Relaxed point defects in Gd3Y5O12 (P1)

Each is one defect in a periodic cell, named by the atoms that it adds and removes. Nearby atoms may have rearranged, and its site needn't be the most stable one. Unless it was free, the lattice is the bulk crystal's, which may come from another functional.

One interstitial Be atom (BeGd12O48Y20, net moment 30 μB), relaxed in r2SCAN with the lattice free:
81
Lattice="6.1925 8.7638 0 -6.151 4.3614 7.5716 -6.1193 4.3547 22.7353" pbc="T T T"
Gd 0.384 3.02 1.916
O 2.807 6.518 3.218
O -0.875 1.873 3.482
O 1.024 4.172 4.057
O 0.93 6.506 5.406
O 2.722 9.424 5.514
O -2.234 3.325 5.617
Gd 0.381 9.613 5.573
O -2.025 6.195 7.157
O 1.073 11.126 7.23
Y 3.304 10.765 7.341
Y 0.244 6.442 7.485
O -0.421 8.577 7.591
O -3.566 7.781 9.039
O -2.291 3.362 9.091
O 2.656 9.467 9.078
Y -2.666 5.574 9.224
Gd 0.439 9.989 9.222
O -4.876 5.168 9.345
O -0.282 5.445 9.411
O -0.809 11.9 9.367
O -0.589 8.701 10.859
Y -2.821 8.623 10.963
Y 0.221 12.939 11.107
O 1.31 10.964 11.211
O -2.297 6.394 11.29
O -4.93 5.238 12.83
Gd 0.132 9.805 12.874
O -0.836 11.948 12.939
Y -6.23 7.065 13.015
Be -4.658 9.311 13.01
O -3.005 9.294 13.036
Y -3.033 11.596 13.002
Gd -2.662 5.204 13.23
O -5.233 8.606 14.4
O 1.194 10.614 14.651
Y 0.475 12.794 14.666
O -2.008 6.695 14.819
O -6.732 6.055 14.989
O -3.536 4.231 15.218
Gd -2.838 8.769 15.228
O -3.611 11.061 15.206
Y -6.097 7.622 16.528
O -0.349 12.18 16.649
O -3.886 7.555 16.954
O -1.732 9.592 17.055
Gd -2.585 11.755 17.084
O -6.416 6.507 18.429
Gd -8.79 6.292 18.459
O -3.885 10.656 18.646
Y -5.887 4.271 18.672
Y -2.813 8.615 18.738
Y -6.094 10.903 18.944
O -1.963 12.923 19.048
O -8.411 7.322 20.461
O -1.805 9.717 20.468
Y -6.09 7.243 20.583
O -3.874 7.656 20.558
O -6.436 9.472 20.628
Y -2.996 11.615 20.596
O -5.241 5.081 20.715
O -5.18 12.111 20.711
O -2.132 13.018 22.159
Y -5.885 10.807 22.443
Y -8.958 6.436 22.508
O -3.593 10.469 22.555
O -6.681 6.681 22.728
O -5.292 12.147 24.117
Y -3.006 12.058 24.091
O -6.539 9.464 24.218
Gd -8.795 9.964 24.375
Y -5.688 14.332 24.382
O -3.334 14.285 24.541
Gd -5.729 10.841 25.945
O -9.764 8.653 25.964
O -7.967 10.924 26.356
O -5.334 15.25 26.536
Y -3.041 15.289 26.519
Gd -9.142 9.807 27.952
Y -8.787 12.824 29.81
Gd -12.244 8.735 30.288
